Relaxed structures from a DFT study of interstitial H in amorphous In-Ga-Zn oxide (In:Ga:Zn = 1:3:2)

They can include metastable forms and reference structures, such as a clean host or a free molecule. Learned potentials proposed many of the starting structures, and made any amorphous part.

A periodic cell (Ga36HIn12O96Zn24, charge -1), relaxed in r2SCAN:
169
Lattice="12.8947 0 0 0 12.8947 0 0 0 12.8947" pbc="T T T"
O 11.648 0.142 0.141
O 6.671 10.108 0.135
O 9.385 10.735 0.112
Ga 10.573 4.438 0.296
O 9.606 2.838 0.358
O 6.254 6.938 0.417
O 10.701 8.123 0.395
O 3.238 7.368 0.639
O 6.272 12.72 0.638
Zn 3.508 3.257 0.737
O 6.956 2.94 0.811
Ga 0.669 4.906 0.834
O 12.196 3.663 0.911
In 5.069 8.538 0.953
O 4.163 10.408 1.133
O 0.947 9.741 1.161
Zn 2.337 11.209 1.202
Ga 7.663 11.43 1.316
In 6.666 5.046 1.376
Ga 10.031 9.532 1.449
Ga 6.136 1.404 1.506
O 0.226 6.557 1.517
O 8.935 -0.001 1.599
Zn 1.704 7.911 1.646
O 2.188 4.355 1.678
O 10.249 5.533 1.738
Ga 11.362 7.001 1.722
Ga 10.721 12.488 1.666
O 0.888 1.526 1.951
Zn 8.858 1.929 2.099
O 4.452 2.015 2.084
O 11.196 10.803 2.161
O 8.405 9.767 2.337
O 5.006 4.678 2.695
In 12.137 2.527 2.825
Zn 4.71 11.418 2.807
O 2.947 12.243 2.807
Zn 2.498 1.21 2.927
O 4.925 7.853 3
O 11.155 8.291 2.989
O 11.23 0.574 3.148
O 7.153 1.484 3.08
O 7.781 5.51 3.071
In 12.747 9.845 3.136
O 6.588 11.465 3.065
O 9.993 3.081 3.353
Ga 9.487 4.904 3.386
Ga 1.848 4.347 3.463
O 1.489 8.593 3.51
Ga 4.641 3.087 3.626
Ga 4.405 6.193 3.559
O 0.04 4.32 3.696
O 2.604 5.951 3.943
Ga 7.727 10.193 4
O 2.802 2.904 4.074
O 0.678 11.578 4.078
Ga 7.355 0.263 4.432
Ga 12.39 0.034 4.484
O 10.635 5.843 4.497
Zn 4.512 8.867 4.567
O 4.071 10.713 4.634
O 8.599 11.763 4.592
O 0.034 1.739 4.73
Ga 1.745 7.378 4.82
Ga 2.435 11.614 4.786
Zn 7.073 5.697 4.882
O 5.456 2.564 5.122
In 10.867 7.846 5.053
O 5.183 5.899 5.217
O 9.044 9.141 5.23
O 11.737 9.737 5.163
Ga 12.168 4.944 5.284
Zn 9.555 2.724 5.378
O 6.476 9.452 5.396
O 2.701 0.426 5.482
O 8.362 4.322 5.458
O 0.233 6.681 5.598
O 8.156 1.431 5.804
O 3.28 7.902 5.759
In 10.065 10.981 5.77
O 6.075 12.647 5.759
O 11.719 12.247 6.103
In 1.4 2.15 6.183
Zn 6.966 3.16 6.173
Zn 5.307 10.924 6.19
O 10.824 3.935 6.287
In 4.427 1.196 6.358
O 7.757 6.695 6.398
Ga 7.747 8.473 6.426
O 1.872 10.609 6.401
Zn 0.013 10.502 6.466
O 0.44 4.11 6.578
Ga 4.238 6.585 6.67
Zn 9.429 5.558 6.794
O 10.697 7.175 7.02
O 3.126 2.646 7.111
Zn 1.048 5.785 7.345
In 7.377 0.21 7.486
O 2.98 5.525 7.458
O 9.274 11.812 7.544
O 0.029 1.656 7.743
Ga 11.797 3.173 7.704
Zn 11.246 0.243 7.777
O 6.543 3.884 7.901
O 4.367 10.807 7.858
O 5.391 7.064 7.998
Ga 2.676 10.091 7.971
O 5.482 1.13 8.086
O 10.356 1.917 8.113
O 8.346 8.922 8.14
O 12.313 9.617 8.145
Ga 11.824 7.793 8.341
Ga 3.1 3.949 8.359
Zn 6.82 5.724 8.383
O 2.909 8.444 8.714
O 6.858 11.393 8.725
O 8.78 5.917 8.848
O 0.377 6.783 8.772
Ga 8.532 10.672 8.799
O 7.743 1.428 9.09
Ga 6.199 2.512 9.116
O 11.658 4.337 9.107
Ga 8.99 7.686 9.403
O 1.752 10.92 9.416
O 11.972 12.378 9.43
O 1.711 3.651 9.512
Ga 4.506 7.732 9.515
Ga 5.306 10.726 9.47
Ga 12.8 10.746 9.527
Zn 0.334 1.094 9.599
O 4.367 3.424 9.646
Ga 9.394 1.802 9.654
O 10.758 7.746 9.84
O 2.172 0.696 9.926
Zn 10.05 4.956 9.996
Zn 1.662 7.566 9.989
O 5.489 9.08 10.228
O 6.108 5.936 10.384
O 9.277 10.447 10.386
O 3.373 6.646 10.548
Zn 2.844 2.37 10.575
O 9.284 3.321 10.693
In 0.116 4.282 10.661
Ga 2.599 12.028 10.742
O 4.422 11.679 10.825
O 9.793 0.627 10.992
O 6.485 3.034 10.96
Ga 5.243 4.417 10.958
O 8.227 7.879 11.075
O 12.638 2.182 11.252
O 12.334 10.427 11.29
O 0.506 7.891 11.523
In 10.624 11.691 11.463
Zn 11.513 7.483 11.607
O 11.209 5.352 11.697
Ga 7.176 6.585 11.748
H 2.361 9.781 11.695
Zn 8.134 9.681 11.816
Zn 10.871 1.766 12.117
Ga 7.994 3.279 12.076
O 1.416 5.172 12.072
Ga 0.871 9.583 12.174
Ga 3.08 6.064 12.255
O 2.657 2.119 12.42
O 1.82 12.142 12.443
O 4.383 4.704 12.55
O 8.012 5.109 12.551
Zn 5.206 11.383 12.562
In 0.869 1.103 12.82

A periodic cell (Ga36HIn12O96Zn24, charge -1), relaxed in HSE06:
169
Lattice="12.8947 0 0 0 12.8947 0 0 0 12.8947" pbc="T T T"
O 11.643 0.133 0.143
O 6.675 10.103 0.146
O 9.393 10.734 0.112
O 9.621 2.847 0.345
Ga 10.596 4.434 0.295
O 6.251 6.931 0.434
O 10.706 8.134 0.396
O 3.235 7.375 0.622
O 6.285 12.724 0.635
Zn 3.505 3.258 0.731
O 6.985 2.94 0.825
Ga 0.674 4.911 0.832
O 12.205 3.671 0.928
In 5.06 8.523 0.966
O 4.168 10.393 1.131
O 0.941 9.744 1.165
Zn 2.342 11.203 1.203
Ga 7.659 11.427 1.326
In 6.699 5.048 1.394
Ga 6.152 1.403 1.504
O 0.223 6.557 1.508
Ga 10.038 9.542 1.45
Zn 1.697 7.914 1.635
O 8.943 12.888 1.6
O 2.184 4.354 1.675
O 10.263 5.546 1.717
Ga 11.369 7.015 1.713
Ga 10.726 12.485 1.669
O 0.885 1.528 1.941
Zn 8.863 1.929 2.093
O 4.474 2.021 2.068
O 11.207 10.803 2.163
O 8.421 9.774 2.343
O 5.039 4.678 2.699
In 12.154 2.525 2.831
Zn 4.699 11.397 2.813
O 2.943 12.242 2.816
Zn 2.489 1.207 2.928
O 4.92 7.842 3.002
O 11.157 8.291 2.988
O 6.58 11.441 3.049
O 11.246 0.581 3.141
O 7.16 1.471 3.081
O 7.814 5.499 3.075
In 12.746 9.839 3.144
O 10.002 3.092 3.35
Ga 9.528 4.917 3.357
Ga 1.857 4.335 3.459
O 1.467 8.571 3.507
Ga 4.657 3.081 3.611
Ga 4.416 6.181 3.565
O 0.053 4.301 3.712
O 2.619 5.935 3.932
O 2.825 2.899 4.049
Ga 7.723 10.208 3.995
O 0.678 11.564 4.085
Ga 12.397 0.026 4.475
Ga 7.364 0.288 4.457
O 10.65 5.852 4.488
Zn 4.526 8.856 4.58
O 4.059 10.7 4.638
O 8.591 11.776 4.586
O 0.077 1.716 4.715
Ga 1.755 7.358 4.807
Ga 2.433 11.616 4.797
Zn 7.096 5.706 4.881
In 10.832 7.859 5.04
O 5.453 2.562 5.118
O 5.197 5.89 5.216
O 9.04 9.165 5.229
O 11.715 9.738 5.159
Ga 12.18 4.95 5.289
Zn 9.541 2.756 5.378
O 6.479 9.464 5.397
O 2.707 0.418 5.505
O 8.344 4.324 5.509
O 0.264 6.653 5.602
O 3.29 7.869 5.745
O 8.154 1.438 5.821
In 10.053 10.999 5.759
O 6.076 12.656 5.76
O 11.701 12.253 6.084
In 1.389 2.138 6.203
Zn 6.948 3.161 6.199
Zn 5.301 10.936 6.184
O 10.831 3.951 6.287
In 4.425 1.209 6.353
O 7.775 6.727 6.371
Ga 7.752 8.495 6.425
O 1.859 10.615 6.405
Zn 12.893 10.493 6.46
O 0.435 4.096 6.59
Ga 4.243 6.559 6.667
Zn 9.418 5.577 6.801
O 10.705 7.189 6.999
O 3.114 2.639 7.11
Zn 1.059 5.782 7.345
In 7.368 0.209 7.489
O 2.989 5.502 7.46
O 9.249 11.8 7.527
O 0.021 1.662 7.745
Ga 11.796 3.184 7.704
Zn 11.256 0.26 7.763
O 6.537 3.874 7.933
O 4.357 10.82 7.855
O 5.377 7.039 8.007
Ga 2.667 10.112 7.972
O 5.487 1.14 8.068
O 10.356 1.925 8.116
O 8.34 8.927 8.144
O 12.312 9.622 8.148
Ga 11.816 7.802 8.332
Ga 3.102 3.932 8.367
Zn 6.808 5.707 8.433
O 2.894 8.459 8.691
O 6.849 11.398 8.72
O 0.368 6.797 8.754
Ga 8.519 10.676 8.796
O 8.778 5.925 8.851
O 7.738 1.41 9.096
Ga 6.2 2.497 9.131
O 11.67 4.322 9.125
Ga 8.979 7.691 9.408
O 1.746 10.917 9.424
O 11.981 12.382 9.402
O 1.719 3.644 9.524
Ga 4.477 7.755 9.489
Ga 5.295 10.739 9.462
Ga 12.794 10.754 9.523
Zn 0.336 1.082 9.599
Ga 9.388 1.8 9.649
O 4.367 3.408 9.653
O 10.746 7.753 9.829
O 2.17 0.68 9.938
Zn 10.055 4.944 9.993
Zn 1.646 7.577 9.977
O 5.473 9.088 10.195
O 6.113 5.908 10.408
O 9.256 10.468 10.387
O 3.363 6.678 10.542
Zn 2.848 2.35 10.579
O 9.263 3.318 10.682
In 0.124 4.256 10.669
O 4.417 11.673 10.831
Ga 2.594 12.015 10.755
O 9.816 0.623 10.973
O 6.479 3.013 10.979
Ga 5.243 4.395 10.966
O 8.208 7.875 11.074
O 12.648 2.176 11.267
O 12.323 10.458 11.285
O 0.492 7.923 11.511
In 10.605 11.688 11.472
Zn 11.509 7.48 11.597
O 11.218 5.342 11.695
H 2.341 9.814 11.702
Ga 7.165 6.583 11.761
Zn 8.134 9.68 11.822
Zn 10.874 1.75 12.119
Ga 7.996 3.285 12.078
O 1.402 5.184 12.066
Ga 3.074 6.072 12.237
Ga 0.845 9.605 12.179
O 2.646 2.119 12.424
O 4.355 4.705 12.528
O 1.82 12.153 12.453
O 7.999 5.109 12.559
Zn 5.219 11.379 12.568
In 0.873 1.102 12.822

A periodic cell (Ga36In12O96Zn24), relaxed in r2SCAN:
168
Lattice="12.8947 0 0 0 12.8947 0 0 0 12.8947" pbc="T T T"
O 11.631 0.133 0.137
O 9.258 10.72 0.144
O 6.594 10.028 0.185
O 9.631 2.864 0.343
Ga 10.582 4.474 0.27
O 6.215 6.867 0.43
O 10.795 8.204 0.382
O 6.288 12.683 0.618
Zn 3.437 3.131 0.707
O 3.242 7.376 0.654
O 7.005 2.904 0.832
Ga 0.655 4.922 0.831
O 12.188 3.68 0.915
In 5.087 8.512 1
O 0.916 9.776 1.233
O 4.126 10.385 1.163
Zn 2.337 11.166 1.337
Ga 7.658 11.407 1.332
In 6.699 5.009 1.412
Ga 6.142 1.369 1.494
O 0.232 6.578 1.512
Ga 10.013 9.54 1.468
O 8.936 0.018 1.589
O 2.162 4.286 1.64
Zn 1.701 7.925 1.638
O 10.249 5.585 1.699
Ga 11.374 7.038 1.712
Ga 10.715 12.513 1.701
O 0.851 1.45 1.926
O 4.462 1.993 2.059
Zn 8.832 1.956 2.087
O 11.214 10.813 2.114
O 8.399 9.747 2.37
O 5.029 4.664 2.708
In 12.138 2.536 2.82
O 2.945 12.258 2.823
Zn 4.696 11.406 2.852
Zn 2.438 1.205 2.981
O 4.951 7.842 3.038
O 11.102 8.308 2.992
O 7.136 1.465 3.08
O 7.81 5.481 3.103
O 6.57 11.431 3.057
O 11.221 0.588 3.178
In 12.702 9.834 3.2
O 9.992 3.099 3.338
Ga 9.54 4.928 3.343
Ga 1.866 4.34 3.438
O 1.46 8.581 3.514
Ga 4.66 3.056 3.604
Ga 4.431 6.175 3.582
O 0.06 4.32 3.702
O 2.615 5.949 3.901
Ga 7.7 10.187 4.022
O 2.813 2.892 4.055
O 0.673 11.567 4.097
Ga 12.397 0.041 4.494
Ga 7.348 0.278 4.45
O 10.667 5.854 4.474
Zn 4.528 8.855 4.609
O 8.577 11.764 4.589
O 0.095 1.733 4.692
O 4.041 10.7 4.668
Ga 1.758 7.36 4.814
Ga 2.412 11.597 4.844
Zn 7.086 5.668 4.906
O 5.449 2.549 5.123
In 10.791 7.848 5.066
O 5.188 5.864 5.244
O 11.694 9.729 5.181
Ga 12.2 4.966 5.293
O 9.01 9.151 5.259
Zn 9.541 2.745 5.376
O 6.446 9.458 5.435
O 2.683 0.42 5.495
O 8.347 4.307 5.557
O 0.273 6.672 5.642
O 8.151 1.431 5.811
O 3.287 7.866 5.77
In 10.032 10.996 5.782
O 6.056 12.643 5.755
O 11.697 12.255 6.095
In 1.399 2.174 6.19
Zn 6.932 3.154 6.208
Zn 5.282 10.934 6.237
O 10.851 3.939 6.256
In 4.418 1.187 6.36
O 7.777 6.697 6.392
O 1.821 10.597 6.441
Ga 7.713 8.466 6.454
Zn 12.856 10.505 6.488
O 0.459 4.132 6.612
Ga 4.244 6.553 6.697
Zn 9.423 5.544 6.826
O 10.72 7.132 7.027
O 3.123 2.634 7.132
Zn 1.065 5.815 7.399
In 7.365 0.214 7.478
O 2.994 5.51 7.533
O 9.254 11.814 7.56
Zn 11.219 0.28 7.746
O 0.017 1.673 7.731
Ga 11.801 3.2 7.693
O 6.503 3.862 7.942
O 4.285 10.851 7.887
O 5.424 7.042 8.004
Ga 2.639 10.039 7.981
O 5.465 1.105 8.095
O 10.343 1.955 8.097
O 12.242 9.611 8.146
O 8.357 8.903 8.156
Ga 11.825 7.771 8.349
Ga 3.099 3.914 8.401
Zn 6.832 5.691 8.413
O 6.795 11.356 8.631
O 2.963 8.407 8.69
Ga 8.474 10.66 8.778
O 8.784 5.925 8.87
O 0.4 6.815 8.857
O 7.729 1.402 9.106
Ga 6.178 2.476 9.142
O 11.672 4.357 9.104
Ga 8.995 7.687 9.441
O 11.961 12.404 9.372
Ga 4.55 7.692 9.529
O 1.673 10.727 9.519
Ga 5.28 10.703 9.456
Ga 12.683 10.744 9.528
Zn 0.288 1.109 9.585
Ga 9.374 1.856 9.629
O 1.724 3.58 9.572
O 4.348 3.345 9.693
O 10.775 7.757 9.87
O 2.098 0.614 9.975
Zn 10.082 4.999 10.016
Zn 1.702 7.675 10.028
O 5.521 9.069 10.215
O 6.076 5.901 10.41
O 9.105 10.477 10.418
Zn 2.835 2.28 10.611
O 3.374 6.695 10.593
O 9.283 3.365 10.676
In 0.124 4.297 10.659
Ga 2.571 11.93 10.676
O 4.373 11.602 10.852
O 9.762 0.702 10.998
O 6.49 3.003 10.989
Ga 5.232 4.367 10.984
O 8.215 7.841 11.105
O 12.649 2.173 11.265
O 12.05 10.472 11.267
In 10.398 11.737 11.498
Zn 11.64 7.624 11.595
O 0.653 8.289 11.553
O 11.261 5.404 11.694
Ga 7.162 6.541 11.769
Zn 8.008 9.63 11.824
Zn 10.882 1.801 12.114
Ga 8.013 3.269 12.078
O 1.378 5.258 12.066
Ga 3.093 6.057 12.28
Ga 0.564 9.961 12.329
O 1.639 11.646 12.324
O 2.671 1.83 12.449
O 4.289 4.607 12.532
O 8.028 5.091 12.572
Zn 5.177 11.347 12.6
In 0.795 0.991 12.809

A periodic cell (Ga36HIn12O96Zn24, charge +1), relaxed in r2SCAN:
169
Lattice="12.8947 0 0 0 12.8947 0 0 0 12.8947" pbc="T T T"
In 0.815 1.018 0.003
O 6.63 10.06 0.135
O 9.344 10.663 0.126
O 11.607 0.14 0.169
Ga 10.636 4.446 0.2
O 9.675 2.856 0.272
O 11.186 8.393 0.318
O 6.282 6.893 0.463
O 3.273 7.407 0.621
O 6.299 12.711 0.582
O 7.061 2.885 0.834
Zn 3.479 3.155 0.767
Ga 0.706 4.9 0.795
O 12.207 3.711 0.926
In 5.119 8.541 0.966
O 4.102 10.383 1.074
O 0.884 9.705 1.218
Zn 2.279 11.164 1.154
Ga 7.635 11.423 1.315
In 6.728 4.989 1.4
Ga 6.147 1.371 1.488
O 10.286 5.701 1.516
O 0.318 6.572 1.515
O 8.917 0.022 1.559
O 2.212 4.343 1.649
Ga 10.035 9.596 1.556
Ga 11.491 7.077 1.707
Zn 1.815 7.919 1.719
Ga 10.704 12.548 1.723
O 0.868 1.515 1.999
Zn 8.823 1.983 2.038
O 4.479 1.991 2.08
O 11.235 10.86 2.189
O 8.38 9.816 2.359
O 5.1 4.654 2.742
Zn 4.614 11.401 2.79
O 2.863 12.203 2.758
In 12.15 2.563 2.866
O 10.944 8.343 2.905
O 4.954 7.864 2.998
O 6.486 11.423 2.989
Zn 2.43 1.158 3.069
O 7.126 1.533 3.078
O 7.915 5.395 3.054
O 11.199 0.615 3.212
Ga 9.687 4.999 3.173
O 10.003 3.154 3.29
In 12.686 9.798 3.265
Ga 1.912 4.364 3.446
Ga 4.683 3.045 3.622
Ga 4.522 6.189 3.583
O 1.453 8.551 3.554
O 0.114 4.332 3.727
O 2.715 5.95 3.931
Ga 7.652 10.316 3.994
O 2.837 2.91 4.09
O 0.644 11.539 4.107
O 10.812 5.915 4.308
Ga 12.406 0.039 4.493
Ga 7.341 0.417 4.486
O 8.549 11.913 4.505
Zn 4.555 8.871 4.574
O 4.017 10.705 4.65
O 0.083 1.729 4.726
Zn 7.24 5.691 4.849
Ga 2.382 11.568 4.822
Ga 1.842 7.35 4.855
In 10.445 7.853 5.04
O 5.424 2.557 5.175
O 5.37 5.975 5.228
O 8.951 9.424 5.22
O 11.633 9.634 5.196
Zn 9.478 2.859 5.34
Ga 12.25 5.031 5.3
O 2.691 0.422 5.404
O 6.396 9.48 5.414
O 0.449 6.603 5.745
In 10.033 11.145 5.682
O 8.12 1.512 5.85
O 8.264 4.345 5.804
O 8.361 6.976 5.79
O 3.371 7.875 5.79
O 6.063 12.652 5.75
O 11.746 12.222 6.106
In 1.405 2.171 6.192
O 10.866 3.982 6.19
Zn 5.247 10.947 6.21
In 4.424 1.136 6.346
Zn 6.861 3.167 6.319
Ga 7.712 8.548 6.366
Zn 12.824 10.369 6.501
O 1.794 10.611 6.454
O 0.464 4.08 6.628
Ga 4.351 6.553 6.669
Zn 9.477 5.551 6.851
O 10.868 7.047 6.962
O 3.07 2.398 7.332
O 3.133 5.411 7.428
Zn 1.206 5.732 7.391
In 7.362 0.199 7.48
O 9.263 11.834 7.534
Ga 11.793 3.164 7.624
Zn 11.258 0.227 7.774
O 0.029 1.638 7.757
O 4.287 10.856 7.875
O 10.345 1.91 8.04
O 6.256 3.803 8.024
O 5.51 7.031 8.009
Ga 2.635 10.06 7.984
O 5.407 1.001 8.142
O 8.329 8.89 8.09
O 12.495 9.459 8.249
Ga 11.906 7.665 8.324
Ga 3.218 3.868 8.385
Zn 6.73 5.543 8.605
O 6.829 11.337 8.623
O 2.918 8.394 8.668
Ga 8.514 10.655 8.746
O 8.676 5.927 8.757
H 2.671 0.817 8.965
O 11.577 4.31 9.039
O 0.418 6.578 8.962
O 7.709 1.41 9.083
Ga 6.091 2.365 9.216
Ga 8.934 7.676 9.371
Ga 5.297 10.729 9.438
O 12.038 12.313 9.373
O 1.707 3.741 9.466
Ga 4.536 7.72 9.493
Zn 0.183 1.136 9.63
Ga 9.375 1.831 9.578
Ga 12.813 10.677 9.625
O 1.787 10.816 9.56
O 10.72 7.662 9.746
O 2.237 0.728 9.831
O 4.29 3.311 9.804
Zn 9.98 4.934 9.895
Zn 1.708 7.689 10.042
O 5.5 9.084 10.191
In 0.174 4.77 10.371
O 9.175 10.444 10.376
O 6.07 5.852 10.478
O 9.213 3.348 10.604
O 3.386 6.709 10.576
Zn 2.563 2.616 10.763
O 4.438 11.68 10.818
Ga 2.635 11.996 10.759
O 9.84 0.685 10.924
O 6.469 2.924 11.033
Ga 5.242 4.303 11.057
O 8.247 7.82 11.082
O 12.745 2.096 11.274
O 12.157 10.5 11.35
Zn 11.453 7.345 11.478
O 0.447 8.014 11.459
In 10.463 11.726 11.492
O 11.215 5.376 11.583
Ga 7.18 6.543 11.79
Zn 8.064 9.643 11.801
O 1.431 5.223 12.026
Zn 10.956 1.778 12.064
Ga 8.028 3.24 12.061
Ga 3.128 6.072 12.274
O 1.774 12.062 12.364
O 2.659 1.952 12.465
O 8.034 5.068 12.547
O 4.339 4.647 12.599
Ga 12.831 9.353 12.597
Zn 5.19 11.375 12.578

A periodic cell (Ga36HIn12O96Zn24, charge +1), relaxed in HSE06:
169
Lattice="12.8947 0 0 0 12.8947 0 0 0 12.8947" pbc="T T T"
O 9.331 10.649 0.147
O 11.594 0.114 0.185
O 9.698 2.869 0.248
Ga 10.66 4.449 0.195
O 6.619 10.039 0.157
O 11.183 8.408 0.322
O 6.273 6.886 0.472
O 3.275 7.416 0.609
O 6.324 12.705 0.581
O 7.106 2.884 0.845
Zn 3.477 3.142 0.757
Ga 0.712 4.908 0.779
O 12.219 3.722 0.927
In 5.114 8.535 0.982
O 4.103 10.38 1.09
O 0.87 9.712 1.215
Zn 2.282 11.165 1.172
Ga 7.632 11.415 1.332
In 6.759 4.995 1.412
Ga 6.178 1.368 1.479
O 10.303 5.703 1.509
O 0.311 6.573 1.499
O 8.925 0.015 1.573
O 2.205 4.337 1.635
Ga 10.032 9.6 1.581
Ga 11.492 7.088 1.695
Zn 1.799 7.924 1.695
Ga 10.706 12.546 1.744
O 0.849 1.507 1.97
O 4.528 2.009 2.04
Zn 8.829 1.987 2.027
O 11.23 10.859 2.219
O 8.381 9.817 2.378
O 5.133 4.659 2.742
Zn 4.603 11.395 2.806
O 2.851 12.209 2.786
In 12.162 2.558 2.854
O 10.947 8.339 2.905
O 7.944 5.409 3.047
O 4.949 7.856 3.001
O 6.481 11.414 2.992
Zn 2.343 1.145 3.135
O 7.138 1.52 3.079
O 11.212 0.626 3.221
Ga 9.711 5.005 3.165
O 10.019 3.162 3.281
In 12.685 9.793 3.275
Ga 1.92 4.347 3.431
O 1.429 8.528 3.543
Ga 4.7 3.034 3.589
Ga 4.528 6.179 3.582
O 0.124 4.303 3.735
O 2.723 5.93 3.915
O 2.862 2.903 4.049
Ga 7.647 10.324 4.003
O 0.645 11.519 4.125
O 10.819 5.918 4.315
Ga 12.412 0.026 4.488
Ga 7.343 0.425 4.498
O 8.54 11.913 4.523
Zn 4.569 8.859 4.588
O 0.195 1.682 4.668
O 4.011 10.689 4.661
Zn 7.256 5.712 4.837
Ga 1.846 7.328 4.83
Ga 2.386 11.568 4.84
In 10.452 7.856 5.04
O 5.426 2.565 5.157
O 5.378 5.98 5.224
O 8.961 9.428 5.222
O 11.627 9.637 5.197
Zn 9.465 2.875 5.332
Ga 12.254 5.019 5.296
O 2.701 0.413 5.436
O 6.408 9.486 5.424
O 0.462 6.58 5.726
In 10.023 11.146 5.686
O 8.259 4.357 5.797
O 8.37 6.993 5.789
O 3.369 7.846 5.77
O 6.059 12.666 5.752
O 8.117 1.515 5.861
O 11.72 12.235 6.087
In 1.384 2.158 6.225
O 10.867 3.978 6.191
Zn 5.245 10.959 6.211
In 4.426 1.165 6.333
Zn 6.856 3.176 6.317
Ga 7.731 8.563 6.37
Zn 12.815 10.373 6.505
O 1.784 10.622 6.468
O 0.454 4.07 6.631
Ga 4.347 6.537 6.662
Zn 9.474 5.565 6.845
O 10.877 7.06 6.955
O 3.065 2.417 7.311
O 3.129 5.406 7.43
Zn 1.203 5.733 7.375
In 7.35 0.204 7.479
O 9.252 11.826 7.532
Ga 11.776 3.171 7.637
Zn 11.237 0.229 7.767
O 0.008 1.647 7.755
O 4.276 10.876 7.879
O 6.299 3.794 8.042
O 5.487 7.014 8.013
Ga 2.627 10.086 7.995
O 5.411 1.028 8.119
O 10.338 1.915 8.061
O 8.327 8.898 8.098
Ga 11.895 7.679 8.328
O 12.493 9.462 8.256
Ga 3.206 3.866 8.386
Zn 6.728 5.545 8.622
O 6.819 11.34 8.604
O 2.909 8.416 8.654
O 8.682 5.934 8.76
Ga 8.501 10.664 8.753
H 2.695 0.781 8.971
O 0.413 6.591 8.952
O 7.699 1.367 9.108
O 11.587 4.313 9.052
Ga 6.103 2.362 9.221
O 12.062 12.305 9.323
Ga 8.925 7.677 9.376
Ga 5.291 10.744 9.433
O 1.706 3.749 9.475
Ga 4.517 7.742 9.471
Zn 0.185 1.107 9.624
Ga 9.36 1.813 9.589
Ga 12.803 10.679 9.631
O 1.78 10.812 9.581
O 10.71 7.685 9.744
O 2.249 0.709 9.826
O 4.292 3.312 9.79
Zn 9.981 4.92 9.9
Zn 1.703 7.714 10.036
O 5.493 9.095 10.159
In 0.189 4.818 10.347
O 9.136 10.473 10.393
O 6.07 5.835 10.49
O 9.186 3.341 10.59
O 3.381 6.749 10.575
Zn 2.569 2.598 10.75
O 4.438 11.673 10.826
Ga 2.638 11.987 10.772
O 9.865 0.668 10.914
O 6.461 2.915 11.045
Ga 5.238 4.292 11.054
O 8.227 7.813 11.08
O 12.757 2.034 11.283
O 0.429 8.057 11.442
O 12.134 10.526 11.351
Zn 11.449 7.358 11.475
In 10.427 11.716 11.532
O 11.223 5.384 11.579
Ga 7.163 6.541 11.798
Zn 8.049 9.631 11.815
O 1.418 5.258 12.011
Zn 10.967 1.75 12.073
Ga 8.03 3.25 12.061
Ga 3.13 6.086 12.259
O 1.784 12.057 12.375
O 2.653 1.946 12.454
O 4.306 4.644 12.568
O 8.02 5.072 12.551
Ga 12.814 9.379 12.594
Zn 5.199 11.37 12.593
In 0.826 1.002 12.888
